Relaxed structures: TaNb2WSe8

One point defect at a time was put into TaNb2WSe8: Se vacancy (site 2 of 4); W-on-Nb antisite. The perfect cell has 24 atoms. Its lattice was held, and the atoms relaxed.

TaNb2WSe8 (Imm2), relaxed in r2SCAN+D3(BJ):
{"group": "Imm2", "cell": {"a": 3.42, "b": 25.414, "c": 5.923}, "sites": [["Nb", "4d", 0, 0.2501, 0.9961], ["Se", "4d", 0, 0.0655, 0.6665], ["Se", "4d", 0, 0.184, 0.3291], ["Se", "4d", 0, 0.3159, 0.3296], ["Se", "4d", 0, 0.4365, 0.6604], ["Ta", "2b", 0, 0.5, 0.0043], ["W", "2a", 0, 0, 0.9911]]}

TaNb2WSe8 (Imm2), relaxed in rVV10:
{"group": "Imm2", "cell": {"a": 3.47, "b": 25.601, "c": 6.011}, "sites": [["Nb", "4d", 0, 0.2499, 0.0038], ["Se", "4d", 0, 0.0644, 0.3395], ["Se", "4d", 0, 0.1834, 0.6703], ["Se", "4d", 0, 0.3167, 0.6708], ["Se", "4d", 0, 0.4337, 0.3337], ["Ta", "2a", 0, 0, 0.9968], ["W", "2b", 0, 0.5, 0.0081]]}

A neutral Se vacancy (site 2 of 4) in TaNb2WSe8 (Imm2), 24-atom cell, relaxed in r2SCAN+D3(BJ):
23
Lattice="-6.8405 0 0 -3.4203 0 5.9235 1.7101 12.7071 2.9617" pbc="T T T"
Ta -3.408 0.003 0.017
Ta -0.015 0.016 0.01
Se -5.126 1.654 0.997
Se -1.717 1.679 0.993
Se 0.002 4.661 1.934
Se 0.001 8.127 1.945
Se -3.418 7.612 1.951
W -1.711 0.001 2.909
Nb -5.327 6.399 3.052
Nb -1.51 6.398 3.052
Se -6.843 1.61 3.909
Se -3.421 1.623 3.901
Se -3.425 11.062 3.94
Se 0.002 11.056 3.946
Se -5.112 4.658 4.919
Se -1.725 4.657 4.92
Se -5.124 8.122 4.919
Se -1.714 8.123 4.919
Nb -6.839 6.394 5.673
Nb -3.419 6.386 5.901
W -3.423 12.697 5.892
Se -5.143 11.087 6.875
Se -1.7 11.092 6.878

A neutral Se vacancy (site 2 of 4) in TaNb2WSe8 (Imm2), 24-atom cell, relaxed in rVV10:
23
Lattice="-6.9405 0 0 -3.4703 0 6.0111 1.7351 12.8007 3.0056" pbc="T T T"
Ta -3.467 0.012 0.011
Se -5.2 1.7 1.011
Se -1.743 1.715 1.007
Se 0.002 4.667 1.962
Se -3.469 7.654 1.981
Se 0.001 8.199 1.975
W -1.736 0.011 2.962
Nb -5.408 6.436 3.102
Nb -1.529 6.435 3.102
Se -6.94 1.653 3.967
Se -3.473 1.669 3.957
Se -3.475 11.127 3.996
Se 0.003 11.134 4.002
Se -5.186 4.662 4.994
Se -1.752 4.661 4.995
Se -5.199 8.194 4.993
Se -1.739 8.195 4.993
Nb -6.939 6.431 5.753
Ta -3.476 0.027 6.014
Nb -3.469 6.424 5.988
W -3.472 12.798 5.976
Se -5.215 11.152 6.977
Se -1.727 11.158 6.98

A neutral W-on-Nb antisite in TaNb2WSe8 (Imm2), 24-atom cell, relaxed in r2SCAN+D3(BJ):
24
Lattice="-6.8405 0 0 -3.4203 0 5.9235 1.7101 12.7071 2.9617" pbc="T T T"
Ta -3.446 -0.001 0.025
Se -1.709 1.646 0.985
Se -5.133 1.681 0.984
Se 0 4.727 1.934
Se 0.001 7.984 1.932
Se -3.42 8.107 1.949
Se -3.42 4.606 1.953
W -5.133 0.001 2.893
W -1.709 -0.001 2.928
Nb -5.047 6.356 2.891
Nb -1.792 6.356 2.89
Ta -5.105 12.703 2.987
Se -6.834 1.617 3.912
Se -3.428 1.612 3.914
Se -0.001 11.054 3.949
Se -3.42 11.024 3.951
Se -5.114 4.725 4.921
Se -1.725 4.726 4.92
Se -5.115 7.982 4.923
Se -1.725 7.981 4.923
W -3.421 6.354 5.901
Nb -6.839 6.353 5.996
Se -5.121 11.093 6.873
Se -1.72 11.093 6.872

A neutral W-on-Nb antisite in TaNb2WSe8 (Imm2), 24-atom cell, relaxed in rVV10:
24
Lattice="-6.9405 0 0 -3.4703 0 6.0111 1.7351 12.8007 3.0056" pbc="T T T"
Se -5.208 1.697 0.996
Se -1.733 1.69 0.997
Se -3.469 4.627 1.984
Se 0.001 4.744 1.966
Se 0.001 8.064 1.963
Se -3.47 8.181 1.979
Nb -5.126 6.404 2.939
Nb -1.814 6.404 2.937
W -5.208 0.001 2.952
Ta -5.202 12.796 3.025
Ta -1.739 12.799 3.024
Se -3.471 1.645 3.972
Se -6.94 1.651 3.97
Se -3.47 11.101 4.008
Se -0.001 11.101 4.005
Se -5.19 4.74 4.994
Se -1.75 4.741 4.995
Se -5.191 8.06 4.997
Se -1.75 8.059 4.998
W -3.472 6.4 5.99
W 0.002 12.799 5.963
Nb -6.939 6.4 6.08
Se -5.202 11.152 6.974
Se -1.738 11.153 6.973
